Relaxed structures: Ag(111) on HfO2(111) (baddeleyite structure)

The metal film is strained to fit the substrate, and the learned potential PET-MAD placed it. DFT then relaxed the substrate's upper half and the film's two nearest planes, with the rest of the film rigid.

The substrate's slab alone (12 Hf and 24 O atoms), relaxed in r2SCAN+rVV10:
36
Lattice="7.2666 0 0 -3.1012 6.7019 0 0 0 28.2763" pbc="T T F"
O 3.306 3.54 5.5
O -1.061 2.864 5.762
O 1.013 5.406 5.832
O -2.454 6.222 6.024
Hf 2.962 5.239 6.432
Hf -0.739 4.831 6.505
Hf 4.325 2.302 6.684
Hf 0.366 1.568 6.77
O 5.73 0.674 7.08
O 2.417 1.566 7.152
O 4.611 4.088 7.614
O 0.294 3.426 7.744
O -0.493 5.786 8.302
O 2.439 5.121 8.471
O 0.431 0.906 8.705
O 4.34 1.839 8.887
Hf 5.83 0.379 9.336
Hf 2.438 0.87 9.251
Hf 0.58 4.411 9.484
Hf 3.976 3.911 9.625
O 2.12 2.938 9.939
O -1.277 3.876 10.133
O 0.872 6.367 10.354
O 3.803 5.709 10.532
O 6.12 1.36 11.089
O 1.801 0.697 11.213
O 4.008 3.23 11.7
O 0.701 4.105 11.739
Hf 2.099 2.476 12.145
Hf -1.201 3.216 12.067
Hf 4.056 6.66 12.324
Hf 0.361 6.244 12.393
O -1.483 5.262 12.806
O 2.307 6.079 13.001
O 0.22 1.923 13.073
O 3.118 1.24 13.326

The strained film alone (28 Ag atoms), relaxed in r2SCAN+rVV10:
28
Lattice="7.2666 0 0 -3.1012 6.7019 0 0 0 28.2763" pbc="T T F"
Ag 0.865 0.14 15.496
Ag 3.536 1.097 15.496
Ag 6.207 2.055 15.496
Ag 1.612 3.012 15.496
Ag 4.283 3.969 15.496
Ag -0.313 4.927 15.496
Ag 2.359 5.884 15.496
Ag 5.189 0.808 17.87
Ag 0.593 1.765 17.87
Ag 3.265 2.722 17.87
Ag -1.331 3.68 17.87
Ag 1.34 4.637 17.87
Ag 4.012 5.595 17.87
Ag -0.584 6.552 17.87
Ag 6.823 0.522 20.228
Ag 2.227 1.48 20.228
Ag 4.899 2.437 20.228
Ag 0.303 3.394 20.228
Ag 2.975 4.352 20.228
Ag -1.621 5.309 20.228
Ag 1.051 6.267 20.228
Ag 1.088 0.203 22.581
Ag 3.759 1.16 22.581
Ag -0.836 2.118 22.581
Ag 1.835 3.075 22.581
Ag 4.506 4.033 22.581
Ag -0.089 4.99 22.581
Ag 2.582 5.948 22.581
